Relaxed crystal structures

Zn4BAsO4 (I-4), relaxed in r2SCAN:
{"group": "I-4", "cell": {"a": 7.165, "c": 4.607}, "sites": [["B", "2a", 0, 0, 0], ["As", "2d", 0, 0.5, 0.75], ["Zn", "8g", 0.2339, 0.3737, 0.0418], ["O", "8g", 0.0631, 0.1557, 0.1964]]}

Zn3(BO3)As (R3c), relaxed in r2SCAN:
{"group": "R3c", "cell": {"a": 7.122, "c": 14.741}, "sites": [["As", "6a", 0, 0, 0], ["B", "6a", 0, 0, 0.2862], ["Zn", "18b", 0.3875, 0.0167, 0.2323], ["O", "18b", 0.0987, -0.1231, 0.2881]]}

Cd3(BO3)As (R3c), relaxed in r2SCAN:
{"group": "R3c", "cell": {"a": 7.724, "c": 14.285}, "sites": [["As", "6a", 0, 0, 0], ["B", "6a", 0, 0, 0.255], ["Cd", "18b", 0.3867, 0.026, 0.2339], ["O", "18b", 0.0582, -0.1422, 0.2557]]}

Ca3(BO3)As (R-3c), relaxed in r2SCAN:
{"group": "R-3c", "cell": {"a": 8.173, "c": 13.25}, "sites": [["Ca", "18e", 0.3376, 0, 0.25], ["B", "6a", 0, 0, 0.25], ["As", "6b", 0, 0, 0], ["O", "18e", 0.829, 0, 0.25]]}

Cd3(BO3)As (P63/mmc), relaxed in r2SCAN:
{"group": "P6_3/mmc", "cell": {"a": 5.023, "c": 11.079}, "sites": [["Cd", "2b", 0, 0, 0.25], ["Cd", "4f", "1/3", "2/3", 0.5919], ["B", "2c", "1/3", "2/3", 0.25], ["As", "2a", 0, 0, 0], ["O", "6h", 0.4902, 0.9804, 0.25]]}
